Relaxed structures: R-3m Bi2GeTe4(0001) on Fd-3m Si(111)

3 cells of Bi2GeTe4(0001) on 4 of Si(111), with [1-100] along [10-1]; the film is strained by +2.4% and +2.4% in the plane and −2.2% along its normal. The learned potential PET-MAD placed the film on the substrate, for up to three pairs of terminations. DFT then relaxed up to 6 Å on each side of the interface, with the rest of the substrate held and the rest of the film rigid, and the same atoms of each slab alone.

The interface (12 Bi, 6 Ge, 4 H, 64 Si and 24 Te atoms), relaxed in r2SCAN+rVV10:
110
Lattice="7.6806 0 0 -3.8403 6.6516 0 0 0 64.8" pbc="T T F"
H 0.012 0.006 6.779
H 3.852 0.006 6.779
H -1.909 3.332 6.779
H 1.932 3.332 6.779
Si 0.009 0.004 8.273
Si 3.849 0.004 8.273
Si -1.912 3.33 8.273
Si 1.929 3.33 8.273
Si 1.928 1.111 9.029
Si 5.768 1.111 9.029
Si 0.008 4.437 9.029
Si 3.848 4.437 9.029
Si 1.929 1.112 11.378
Si 5.77 1.112 11.378
Si 0.009 4.438 11.378
Si 3.85 4.438 11.378
Si 0.01 2.22 12.158
Si 3.85 2.22 12.158
Si -1.911 5.546 12.158
Si 1.93 5.546 12.158
Si 0 2.217 14.505
Si 3.84 2.217 14.505
Si -1.92 5.543 14.505
Si 1.92 5.543 14.505
Si 0 0 15.289
Si 3.84 0 15.289
Si -1.92 3.326 15.289
Si 1.92 3.326 15.289
Si 0 0 17.64
Si 3.84 0 17.64
Si -1.92 3.326 17.64
Si 1.92 3.326 17.64
Si 1.92 1.109 18.424
Si 5.76 1.109 18.424
Si 0 4.434 18.424
Si 3.84 4.434 18.424
Si 1.92 1.109 20.776
Si 5.76 1.109 20.776
Si 0 4.434 20.776
Si 3.84 4.434 20.776
Si 0 2.217 21.56
Si 3.84 2.217 21.56
Si -1.92 5.543 21.56
Si 1.92 5.543 21.56
Si 0 2.217 23.911
Si 3.84 2.217 23.911
Si -1.92 5.543 23.911
Si 1.92 5.543 23.911
Si 0 0 24.695
Si 3.84 0 24.695
Si -1.92 3.326 24.695
Si 1.92 3.326 24.695
Si 3.835 6.651 27.045
Si 3.869 0.001 27.052
Si 1.899 3.295 27.051
Si 5.737 3.353 27.053
Si 1.932 1.066 27.83
Si 5.782 1.144 27.833
Si -0.005 4.434 27.844
Si 3.788 4.439 27.831
Si 2.018 1.089 30.184
Si 5.711 1.208 30.188
Si 3.762 4.35 30.186
Si -0.011 4.431 30.221
Si 0.077 2.183 30.889
Si -2 5.482 30.889
Si 1.891 5.631 30.89
Si 3.83 2.217 31.191
Te 1.137 2.222 33.385
Te -2.494 4.51 33.38
Te 1.317 6.511 33.39
Bi 6.4 2.205 35.207
Bi 2.547 4.428 35.207
Bi -1.308 6.622 35.205
Te -0.008 4.415 37.095
Te 3.827 2.188 37.244
Te 3.838 6.635 37.16
Ge 1.26 2.201 38.804
Ge 5.1 4.418 38.804
Ge 1.26 6.636 38.804
Te 6.393 2.196 40.435
Te 2.553 4.414 40.435
Te -1.288 6.631 40.435
Bi 3.827 2.2 42.478
Bi -0.014 4.417 42.478
Bi 3.827 6.634 42.478
Te 1.273 2.196 44.166
Te 5.113 4.413 44.166
Te 1.272 6.631 44.166
Te 6.386 2.201 47.214
Te 2.546 4.418 47.214
Te -1.294 6.635 47.214
Bi 3.822 2.205 48.906
Bi -0.018 4.422 48.906
Bi 3.822 6.639 48.906
Te 1.269 2.198 50.952
Te 5.11 4.415 50.952
Te 1.269 6.632 50.952
Ge 6.38 2.201 52.586
Ge 2.54 4.418 52.586
Ge -1.3 6.636 52.586
Te 3.833 2.2 54.226
Te -0.007 4.417 54.226
Te 3.833 6.634 54.226
Bi 1.269 2.204 56.29
Bi 5.109 4.421 56.29
Bi 1.269 6.639 56.29
Te 6.393 2.199 57.979
Te 2.552 4.417 57.979
Te -1.288 6.634 57.979

The strained slab of R-3m Bi2GeTe4(0001) alone (12 Bi, 6 Ge and 24 Te atoms), relaxed in r2SCAN+rVV10:
42
Lattice="7.6806 0 0 -3.8403 6.6516 0 0 0 38.4" pbc="T T F"
Te 1.264 2.196 6.919
Te 5.105 4.413 6.919
Te 1.265 6.63 6.919
Bi 6.379 2.197 8.61
Bi 2.539 4.414 8.61
Bi -1.301 6.631 8.61
Te 3.825 2.195 10.673
Te -0.015 4.412 10.673
Te 3.825 6.629 10.673
Ge 1.248 2.198 12.306
Ge 5.088 4.415 12.306
Ge 1.248 6.632 12.306
Te 6.38 2.193 13.937
Te 2.54 4.41 13.937
Te -1.3 6.628 13.937
Bi 3.814 2.197 15.98
Bi -0.026 4.414 15.98
Bi 3.814 6.631 15.98
Te 1.26 2.193 17.669
Te 5.1 4.41 17.669
Te 1.26 6.627 17.669
Te 6.374 2.197 20.716
Te 2.533 4.415 20.716
Te -1.307 6.632 20.716
Bi 3.81 2.202 22.408
Bi -0.031 4.419 22.408
Bi 3.81 6.636 22.408
Te 1.257 2.195 24.455
Te 5.097 4.412 24.455
Te 1.257 6.629 24.455
Ge 6.368 2.198 26.089
Ge 2.528 4.415 26.089
Ge -1.313 6.632 26.089
Te 3.821 2.196 27.728
Te -0.02 4.413 27.728
Te 3.821 6.631 27.728
Bi 1.256 2.201 29.792
Bi 5.097 4.418 29.792
Bi 1.256 6.635 29.792
Te 6.38 2.196 31.481
Te 2.54 4.413 31.481
Te -1.301 6.63 31.481
